Relaxed surfaces of Hf3C2 (Fddd)

Miller indices refer to the conventional cell with roughly a = 6.5 Å, b = 9.3 Å, c = 19.7 Å. A slab's termination, or an adsorbate's site, needn't be the most stable one. Unless it was free, the lattice is the bulk crystal's, which may come from another functional.

A (103) slab (32 C and 48 Hf atoms), relaxed in r2SCAN:
80
Lattice="9.309 0 0 0 13.8701 0 0 0 22.0733" pbc="T T F"
C 1.157 1.166 7.531
C 8.147 3.451 7.519
C 3.498 8.101 7.531
C 5.817 10.386 7.519
C 5.86 1.189 7.556
C 1.169 5.785 7.569
C 8.103 8.124 7.556
C 3.486 12.72 7.569
Hf 3.482 1.121 7.67
Hf 8.176 1.239 7.661
Hf 5.935 3.378 7.659
Hf 1.044 3.457 7.655
Hf 8.237 5.808 7.683
Hf 3.391 5.88 7.674
Hf 1.172 8.056 7.67
Hf 5.788 8.174 7.661
Hf 8.028 10.313 7.659
Hf 3.61 10.392 7.655
Hf 5.727 12.743 7.683
Hf 1.263 12.815 7.674
Hf 5.732 1.142 9.843
Hf 8.231 8.077 9.843
Hf 1.237 1.118 9.893
C 3.487 1.175 9.877
Hf 3.595 3.488 9.947
C 5.84 3.47 9.874
Hf 8.087 3.542 9.923
Hf 5.84 5.741 9.917
Hf 1.173 5.845 9.873
C 3.507 5.798 9.864
C 8.164 5.794 9.878
C 1.167 8.11 9.877
Hf 3.418 8.053 9.893
Hf 1.06 10.423 9.947
C 8.123 10.405 9.874
Hf 5.876 10.477 9.923
C 1.148 12.733 9.864
C 5.799 12.729 9.878
Hf 8.123 12.676 9.917
Hf 3.481 12.78 9.873
Hf 3.595 5.792 12.126
Hf 1.06 12.728 12.126
C 1.167 1.171 12.196
Hf 3.418 1.228 12.181
Hf 8.231 1.203 12.231
Hf 1.173 3.436 12.201
C 3.507 3.483 12.21
Hf 5.84 3.54 12.156
C 8.164 3.487 12.196
Hf 8.087 5.738 12.15
C 5.84 5.811 12.199
C 3.487 8.106 12.196
Hf 5.732 8.138 12.231
Hf 1.237 8.163 12.181
C 1.148 10.418 12.21
Hf 3.481 10.371 12.201
C 5.799 10.422 12.196
Hf 8.123 10.475 12.156
Hf 5.876 12.673 12.15
C 8.123 12.746 12.199
Hf 5.788 1.107 14.413
Hf 1.172 1.225 14.404
Hf 3.391 3.401 14.399
Hf 8.237 3.473 14.39
Hf 1.044 5.823 14.419
Hf 5.935 5.903 14.414
Hf 8.176 8.042 14.413
Hf 3.482 8.16 14.404
Hf 1.263 10.336 14.399
Hf 5.727 10.408 14.39
Hf 3.61 12.758 14.419
Hf 8.028 12.838 14.414
C 3.498 1.179 14.543
C 8.103 1.157 14.517
C 1.169 3.496 14.504
C 1.157 8.114 14.543
C 5.86 8.092 14.517
C 3.486 10.431 14.504
C 8.147 5.83 14.555
C 5.817 12.765 14.555

A (103) slab with H added as an adsorbate (32 C, 1 H and 48 Hf atoms), relaxed in r2SCAN with the first 40 atoms held:
81
Lattice="9.309 0 0 0 13.8701 0 0 0 22.0733" pbc="T T F"
C 1.157 1.166 6.281
C 5.86 1.189 6.306
C 8.147 3.451 6.269
C 1.169 5.785 6.319
C 3.498 8.101 6.281
C 8.103 8.124 6.306
C 5.817 10.386 6.269
C 3.486 12.72 6.319
Hf 3.482 1.121 6.42
Hf 8.176 1.239 6.411
Hf 5.935 3.378 6.409
Hf 1.044 3.457 6.405
Hf 8.237 5.808 6.433
Hf 3.391 5.88 6.424
Hf 1.172 8.056 6.42
Hf 5.788 8.174 6.411
Hf 8.028 10.313 6.409
Hf 3.61 10.392 6.405
Hf 5.727 12.743 6.433
Hf 1.263 12.815 6.424
Hf 1.237 1.118 8.643
Hf 5.732 1.142 8.593
C 3.487 1.175 8.627
C 5.84 3.47 8.624
Hf 1.173 5.845 8.623
C 3.507 5.798 8.614
C 8.164 5.794 8.628
C 1.167 8.11 8.627
Hf 3.418 8.053 8.643
Hf 8.231 8.077 8.593
C 8.123 10.405 8.624
C 1.148 12.733 8.614
C 5.799 12.729 8.628
Hf 3.481 12.78 8.623
Hf 3.595 3.488 8.697
Hf 8.087 3.542 8.673
Hf 5.84 5.741 8.667
Hf 1.06 10.423 8.697
Hf 5.876 10.477 8.673
Hf 8.123 12.676 8.667
C 1.166 1.172 10.945
Hf 3.415 1.233 10.93
Hf 5.842 3.538 10.904
C 8.164 3.486 10.945
Hf 8.082 5.741 10.902
Hf 3.591 5.794 10.858
C 5.834 5.806 10.945
C 3.489 8.106 10.937
Hf 1.238 8.16 10.93
C 5.799 10.419 10.945
Hf 8.122 10.471 10.906
Hf 1.06 12.726 10.878
Hf 5.876 12.673 10.902
Hf 8.231 1.205 10.985
Hf 1.175 3.441 10.956
C 3.509 3.488 10.958
Hf 5.733 8.133 10.981
C 1.149 10.416 10.958
Hf 3.482 10.368 10.952
C 8.125 12.745 10.951
Hf 3.398 3.383 13.15
Hf 8.238 3.473 13.145
Hf 1.022 5.826 13.141
H 3.554 5.82 13.141
Hf 3.481 8.171 13.144
Hf 5.723 10.404 13.144
Hf 5.787 1.106 13.162
Hf 1.175 1.23 13.155
Hf 5.953 5.9 13.162
Hf 8.171 8.041 13.151
Hf 1.266 10.33 13.152
Hf 3.611 12.756 13.161
Hf 8.029 12.838 13.166
C 3.495 1.182 13.304
C 8.105 1.158 13.273
C 1.175 3.502 13.265
C 8.145 5.83 13.308
C 1.167 8.106 13.307
C 5.85 8.089 13.284
C 3.485 10.434 13.262
C 5.818 12.767 13.302

A (103) slab with H added as an adsorbate (32 C, 1 H and 48 Hf atoms), relaxed in r2SCAN with the first 40 atoms held:
81
Lattice="9.309 0 0 0 13.8701 0 0 0 22.0733" pbc="T T F"
C 1.157 1.166 6.281
C 5.86 1.189 6.306
C 8.147 3.451 6.269
C 1.169 5.785 6.319
C 3.498 8.101 6.281
C 8.103 8.124 6.306
C 5.817 10.386 6.269
C 3.486 12.72 6.319
Hf 3.482 1.121 6.42
Hf 8.176 1.239 6.411
Hf 5.935 3.378 6.409
Hf 1.044 3.457 6.405
Hf 8.237 5.808 6.433
Hf 3.391 5.88 6.424
Hf 1.172 8.056 6.42
Hf 5.788 8.174 6.411
Hf 8.028 10.313 6.409
Hf 3.61 10.392 6.405
Hf 5.727 12.743 6.433
Hf 1.263 12.815 6.424
Hf 1.237 1.118 8.643
Hf 5.732 1.142 8.593
C 3.487 1.175 8.627
C 5.84 3.47 8.624
Hf 1.173 5.845 8.623
C 3.507 5.798 8.614
C 8.164 5.794 8.628
C 1.167 8.11 8.627
Hf 3.418 8.053 8.643
Hf 8.231 8.077 8.593
C 8.123 10.405 8.624
C 1.148 12.733 8.614
C 5.799 12.729 8.628
Hf 3.481 12.78 8.623
Hf 3.595 3.488 8.697
Hf 8.087 3.542 8.673
Hf 5.84 5.741 8.667
Hf 1.06 10.423 8.697
Hf 5.876 10.477 8.673
Hf 8.123 12.676 8.667
C 1.174 1.173 10.943
Hf 3.426 1.225 10.932
Hf 5.845 3.536 10.908
C 8.167 3.48 10.946
Hf 8.087 5.735 10.901
Hf 3.591 5.793 10.879
C 5.839 5.811 10.949
Hf 1.226 8.173 10.937
C 5.789 10.423 10.944
Hf 8.113 10.469 10.891
Hf 1.068 12.731 10.864
Hf 5.887 12.671 10.904
Hf 8.238 1.191 10.995
Hf 1.178 3.436 10.951
C 3.512 3.481 10.958
C 3.474 8.115 10.956
Hf 5.723 8.139 10.986
C 1.143 10.423 10.961
Hf 3.469 10.378 10.961
C 8.135 12.736 10.951
Hf 1.188 1.233 13.15
Hf 3.405 3.4 13.149
Hf 8.243 3.464 13.143
Hf 5.715 10.404 13.136
Hf 5.826 1.086 13.175
C 1.175 3.5 13.249
Hf 1.043 5.832 13.168
Hf 5.928 5.897 13.162
Hf 8.165 8.033 13.166
Hf 3.459 8.176 13.165
Hf 1.205 10.393 13.187
Hf 3.638 12.762 13.181
Hf 8.087 12.776 13.203
C 8.143 1.135 13.288
C 3.519 1.18 13.3
C 8.145 5.823 13.3
C 1.129 8.136 13.303
C 5.847 8.09 13.274
C 3.466 10.451 13.256
C 5.842 12.739 13.312
H 0.005 11.58 14.377

A (010) slab (16 C and 24 Hf atoms), relaxed in r2SCAN:
40
Lattice="6.5288 0 0 -3.2644 9.8221 0 0 0 22.1511" pbc="T T F"
Hf 5.642 0.898 7.645
C 0.8 2.455 7.574
C 4.096 2.456 7.574
Hf -0.746 4.013 7.645
C 0.813 5.745 7.559
C 0.819 8.988 7.559
Hf 2.496 0.879 7.723
Hf 2.401 4.032 7.723
Hf -0.723 7.335 7.682
Hf 2.356 7.398 7.682
C 2.454 0.827 9.916
C 2.443 4.084 9.916
Hf 0.847 5.775 9.861
C -0.812 7.36 9.896
C 2.444 7.373 9.896
Hf 0.785 8.958 9.861
Hf 0.877 2.456 9.956
Hf 4.019 2.455 9.956
Hf 4.027 5.788 9.964
Hf -2.395 8.945 9.964
Hf 2.395 0.877 12.187
Hf 2.501 4.034 12.187
C 4.086 5.738 12.235
Hf -0.877 7.366 12.195
Hf 2.51 7.367 12.195
C -2.454 8.995 12.235
Hf 5.744 0.864 12.29
C 4.085 2.449 12.255
C 0.812 2.462 12.255
Hf -0.847 4.047 12.29
Hf 4.128 5.79 14.428
Hf -2.496 8.943 14.428
Hf 4.173 2.424 14.469
Hf 0.723 2.487 14.469
Hf 0.746 5.809 14.506
Hf 0.886 8.924 14.506
C 5.71 0.834 14.593
C -0.813 4.077 14.593
C -0.8 7.367 14.577
C 2.432 7.366 14.577

A (010) slab with H added as an adsorbate (16 C, 1 H and 24 Hf atoms), relaxed in r2SCAN with the first 20 atoms held:
41
Lattice="6.5288 0 0 -3.2644 9.8221 0 0 0 22.1511" pbc="T T F"
C 0.8 2.455 6.324
C 4.096 2.456 6.324
C 0.813 5.745 6.309
C 0.819 8.988 6.309
Hf 5.642 0.898 6.395
Hf -0.746 4.013 6.395
Hf -0.723 7.335 6.432
Hf 2.356 7.398 6.432
Hf 2.496 0.879 6.473
Hf 2.401 4.032 6.473
Hf 0.847 5.775 8.611
C -0.812 7.36 8.646
C 2.444 7.373 8.646
Hf 0.785 8.958 8.611
C 2.454 0.827 8.666
Hf 0.877 2.456 8.706
Hf 4.019 2.455 8.706
C 2.443 4.084 8.666
Hf 4.027 5.788 8.714
Hf -2.395 8.945 8.714
Hf 2.394 0.874 10.931
Hf 2.503 4.037 10.931
Hf -0.88 7.366 10.943
Hf 2.512 7.367 10.944
C 4.089 2.449 11.022
C 0.808 2.463 11.022
C 4.09 5.737 10.983
C -2.458 8.997 10.983
Hf 5.746 0.871 11.065
Hf -0.849 4.04 11.065
Hf 4.129 5.793 13.174
Hf -2.497 8.94 13.174
Hf 4.125 2.43 13.274
Hf 0.772 2.482 13.274
Hf 0.74 5.813 13.256
C -0.799 7.368 13.324
C 2.431 7.366 13.324
Hf 0.892 8.921 13.256
C 5.709 0.827 13.36
C -0.813 4.084 13.36
H 2.448 2.456 14.469

A (010) slab with H added as an adsorbate (16 C, 1 H and 24 Hf atoms), relaxed in r2SCAN with the first 20 atoms held:
41
Lattice="6.5288 0 0 -3.2644 9.8221 0 0 0 22.1511" pbc="T T F"
C 0.8 2.455 6.324
C 4.096 2.456 6.324
C 0.813 5.745 6.309
C 0.819 8.988 6.309
Hf 5.642 0.898 6.395
Hf -0.746 4.013 6.395
Hf -0.723 7.335 6.432
Hf 2.356 7.398 6.432
Hf 2.496 0.879 6.473
Hf 2.401 4.032 6.473
Hf 0.847 5.775 8.611
C -0.812 7.36 8.646
C 2.444 7.373 8.646
Hf 0.785 8.958 8.611
C 2.454 0.827 8.666
Hf 0.877 2.456 8.706
Hf 4.019 2.455 8.706
C 2.443 4.084 8.666
Hf 4.027 5.788 8.714
Hf -2.395 8.945 8.714
Hf 2.394 0.876 10.935
Hf 2.502 4.036 10.919
Hf -0.879 7.362 10.948
Hf 2.509 7.368 10.947
Hf 5.744 0.865 11.037
C 4.084 2.446 11.001
C 0.816 2.465 11.001
Hf -0.847 4.048 11.041
C 4.083 5.733 10.982
C -2.452 8.997 10.984
Hf 4.186 2.409 13.218
Hf 0.716 2.472 13.217
H 2.485 4.062 13.187
Hf 0.731 5.828 13.224
Hf 4.141 5.798 13.179
Hf -2.495 8.939 13.184
Hf 0.889 8.923 13.247
C -0.806 7.373 13.343
C 2.433 7.353 13.338
C 5.71 0.829 13.354
C -0.811 4.072 13.361

A (103) slab (40 C and 60 Hf atoms), relaxed in r2SCAN:
100
Lattice="9.309 0 0 0 13.8701 0 0 0 24.385" pbc="T T F"
C 1.16 1.168 7.522
C 8.146 3.45 7.519
C 3.494 8.103 7.522
C 5.818 10.385 7.519
C 5.865 1.188 7.559
C 1.167 5.783 7.576
C 8.099 8.123 7.559
C 3.488 12.718 7.576
Hf 3.483 1.118 7.668
Hf 8.181 1.235 7.652
Hf 5.938 3.375 7.655
Hf 1.041 3.454 7.651
Hf 8.237 5.805 7.688
Hf 3.391 5.882 7.672
Hf 1.172 8.053 7.668
Hf 5.782 8.17 7.652
Hf 8.025 10.31 7.655
Hf 3.613 10.389 7.651
Hf 5.727 12.74 7.688
Hf 1.263 12.817 7.672
Hf 5.733 1.139 9.847
Hf 8.231 8.074 9.847
Hf 1.237 1.126 9.892
C 3.488 1.177 9.874
Hf 3.59 3.489 9.928
C 5.842 3.468 9.867
Hf 8.094 3.537 9.927
Hf 5.837 5.741 9.908
C 3.505 5.806 9.863
C 8.16 5.79 9.888
Hf 1.168 5.851 9.881
C 1.167 8.112 9.874
Hf 3.417 8.062 9.892
Hf 1.065 10.424 9.928
C 8.122 10.403 9.867
Hf 5.869 10.472 9.927
C 1.15 12.741 9.863
C 5.804 12.725 9.888
Hf 8.126 12.676 9.908
Hf 3.487 12.786 9.881
Hf 5.834 3.524 12.129
Hf 3.58 5.784 12.104
Hf 8.129 10.459 12.129
Hf 1.074 12.719 12.104
C 1.166 1.185 12.198
Hf 3.41 1.252 12.202
C 3.504 3.494 12.182
C 8.158 3.481 12.203
Hf 8.065 5.724 12.183
C 5.82 5.79 12.187
C 3.489 8.12 12.198
Hf 1.244 8.187 12.202
C 1.151 10.429 12.182
C 5.805 10.416 12.203
Hf 5.898 12.659 12.183
C 8.143 12.726 12.187
Hf 8.235 1.192 12.281
Hf 1.179 3.452 12.256
Hf 5.729 8.127 12.281
Hf 3.475 10.387 12.256
Hf 5.822 1.125 14.504
Hf 1.183 1.235 14.477
C 3.505 1.186 14.497
C 8.159 1.17 14.522
Hf 3.439 3.439 14.458
C 1.187 3.507 14.518
Hf 8.244 3.487 14.457
Hf 1.078 5.837 14.538
Hf 5.891 5.849 14.493
C 8.142 5.799 14.511
C 1.149 8.121 14.497
C 5.804 8.105 14.522
Hf 8.141 8.06 14.504
Hf 3.472 8.17 14.477
Hf 1.215 10.374 14.458
C 3.467 10.443 14.518
Hf 5.719 10.422 14.457
C 5.821 12.734 14.511
Hf 3.576 12.772 14.538
Hf 8.072 12.784 14.493
Hf 8.046 1.094 16.713
Hf 3.582 1.171 16.697
Hf 5.696 3.522 16.734
Hf 1.284 3.601 16.73
Hf 3.527 5.741 16.733
Hf 8.137 5.858 16.717
Hf 5.918 8.029 16.713
Hf 1.072 8.106 16.697
Hf 3.371 10.536 16.73
Hf 8.267 10.457 16.734
Hf 1.128 12.676 16.733
Hf 5.826 12.793 16.717
C 5.821 1.192 16.809
C 1.21 5.788 16.826
C 8.142 8.128 16.809
C 3.444 12.723 16.826
C 3.491 3.526 16.866
C 5.815 5.808 16.863
C 1.163 10.461 16.866
C 8.149 12.743 16.863

A (010) slab (24 C and 36 Hf atoms), relaxed in r2SCAN:
60
Lattice="6.5288 0 0 -3.2644 9.8221 0 0 0 26.8056" pbc="T T F"
Hf 5.645 0.901 7.641
C 0.8 2.454 7.563
C 4.097 2.457 7.563
Hf -0.749 4.01 7.641
C 0.815 5.749 7.566
C 0.817 8.984 7.566
Hf 2.497 0.878 7.718
Hf 2.4 4.033 7.718
Hf -0.722 7.334 7.686
Hf 2.354 7.399 7.686
C 2.452 0.83 9.916
Hf 0.875 2.455 9.941
Hf 4.022 2.456 9.941
C 2.445 4.081 9.916
Hf 0.85 5.775 9.873
C -0.813 7.361 9.905
C 2.445 7.372 9.905
Hf 0.782 8.958 9.873
Hf 4.03 5.788 9.974
Hf -2.397 8.945 9.974
Hf 2.408 0.877 12.162
C 0.812 2.455 12.249
C 4.084 2.456 12.249
Hf 2.489 4.034 12.162
C 4.087 5.735 12.236
Hf -0.879 7.37 12.226
Hf 2.511 7.363 12.226
C -2.455 8.998 12.236
Hf 5.752 0.878 12.338
Hf -0.855 4.033 12.338
Hf 4.12 5.789 14.468
Hf -2.488 8.944 14.468
C 5.72 0.824 14.569
Hf 0.753 2.459 14.58
Hf 4.143 2.452 14.58
C -0.823 4.087 14.569
Hf 0.776 5.788 14.643
C -0.82 7.366 14.557
C 2.452 7.367 14.557
Hf 0.856 8.945 14.643
Hf 5.662 0.877 16.832
Hf -0.765 4.034 16.832
Hf 2.483 0.864 16.932
C 0.819 2.45 16.901
C 4.077 2.461 16.901
Hf 2.414 4.047 16.932
C 0.82 5.741 16.89
Hf -0.757 7.366 16.865
Hf 2.39 7.367 16.865
C 0.813 8.992 16.89
Hf 0.91 2.423 19.12
Hf 3.986 2.488 19.12
Hf 0.864 5.789 19.088
Hf 0.768 8.944 19.088
C 2.448 0.838 19.24
C 2.449 4.073 19.24
Hf 4.013 5.812 19.165
C -0.833 7.365 19.243
C 2.465 7.368 19.243
Hf -2.381 8.921 19.165

A (001) slab (16 C and 24 Hf atoms), relaxed in r2SCAN:
40
Lattice="5.6851 0 0 -1.9363 5.3452 0 0 0 32.9887" pbc="T T F"
Hf 0.321 2.773 7.618
C -1.452 4.009 7.615
Hf 2.459 5.244 7.618
C -0.484 1.336 9.05
Hf 3.337 2.698 9.148
C 1.39 4.009 9.071
Hf -0.557 5.32 9.148
Hf 0.403 2.748 10.725
Hf 2.377 5.269 10.725
C -1.452 4.009 10.769
C 1.39 4.009 12.414
Hf 3.252 2.75 12.454
Hf -0.471 5.268 12.454
C 2.358 1.336 14.042
Hf 0.489 2.723 14.034
C -1.452 4.009 14.04
Hf 2.292 5.295 14.034
Hf 3.205 2.689 15.616
Hf -0.424 5.329 15.616
C 1.39 4.009 15.666
C 2.358 1.336 17.323
Hf 4.173 0.016 17.373
Hf 0.544 2.656 17.373
C -0.484 1.336 18.949
C 1.39 4.009 18.947
Hf 1.457 0.05 18.954
Hf 3.26 2.622 18.954
Hf 4.22 0.077 20.535
Hf 0.497 2.595 20.535
C 2.358 1.336 20.575
C -0.484 1.336 22.219
Hf 1.372 0.076 22.264
Hf 3.345 2.597 22.264
Hf 4.306 0.026 23.841
Hf 0.411 2.647 23.841
C 2.358 1.336 23.918
C -1.452 4.009 23.939
Hf 1.289 0.101 25.371
C -0.484 1.336 25.374
Hf 3.428 2.572 25.371

A (102) slab (32 C and 48 Hf atoms), relaxed in r2SCAN:
80
Lattice="9.309 0 0 4.6545 11.794 0 0 0 25.5516" pbc="T T F"
C 8.154 3.54 7.615
Hf 5.999 3.622 7.637
Hf 10.28 3.59 7.608
C 1.139 1.508 8.004
C 5.851 1.557 8.037
Hf 3.484 1.537 8.143
Hf 8.154 1.484 8.18
C 8.144 11.117 8.518
Hf 10.375 11.145 8.633
Hf 5.933 11.16 8.611
C 10.487 8.854 8.882
Hf 12.694 8.835 9.045
Hf 8.278 8.881 9.013
C 3.462 6.683 9.348
Hf 5.855 6.652 9.439
C 8.176 6.699 9.358
Hf 10.468 6.709 9.392
C 5.844 4.374 9.687
Hf 8.125 4.481 9.742
Hf 3.574 4.388 9.778
Hf 1.242 1.965 10.329
Hf 5.718 2.019 10.294
C 3.488 2.062 10.273
Hf 12.786 11.522 10.828
C 5.82 11.567 10.771
Hf 8.149 11.626 10.77
C 10.458 11.579 10.791
C 12.778 9.291 11.22
Hf 5.731 9.336 11.286
Hf 10.525 9.377 11.258
Hf 3.577 7.001 11.57
C 5.83 7.043 11.62
Hf 8.084 7.001 11.663
C 3.498 4.789 12.026
Hf 5.841 4.817 11.961
C 8.162 4.789 12.041
Hf 10.479 4.766 12.133
C 1.168 2.526 12.528
Hf 3.413 2.606 12.51
Hf 8.235 2.552 12.579
Hf 1.074 0.206 12.973
Hf 5.895 0.153 13.041
C 8.141 0.232 13.023
Hf 12.794 9.786 13.419
C 5.801 9.764 13.511
C 10.466 9.764 13.525
Hf 8.122 9.736 13.591
C 8.133 7.509 13.931
Hf 5.88 7.552 13.889
Hf 10.387 7.551 13.981
Hf 3.438 5.176 14.294
Hf 8.233 5.216 14.266
C 10.495 5.262 14.331
Hf 10.486 3.03 14.723
Hf 5.815 2.927 14.781
C 3.505 2.973 14.76
C 8.143 2.986 14.781
Hf 8.067 0.794 15.222
Hf 3.591 0.739 15.258
C 5.821 0.697 15.279
Hf 5.838 10.072 15.81
Hf 10.39 10.165 15.773
C 8.12 10.179 15.865
Hf 8.108 7.9 16.113
Hf 3.495 7.844 16.159
C 5.787 7.853 16.194
C 10.501 7.87 16.204
Hf 5.686 5.672 16.539
Hf 10.578 5.717 16.507
C 3.476 5.699 16.67
Hf 3.588 3.408 16.919
Hf 8.031 3.393 16.941
C 5.819 3.435 17.034
Hf 5.825 1.222 17.409
Hf 1.155 1.274 17.372
C 3.458 1.201 17.514
C 8.17 1.251 17.548
Hf 7.964 10.931 17.915
C 5.809 11.013 17.937
Hf 12.992 10.962 17.944
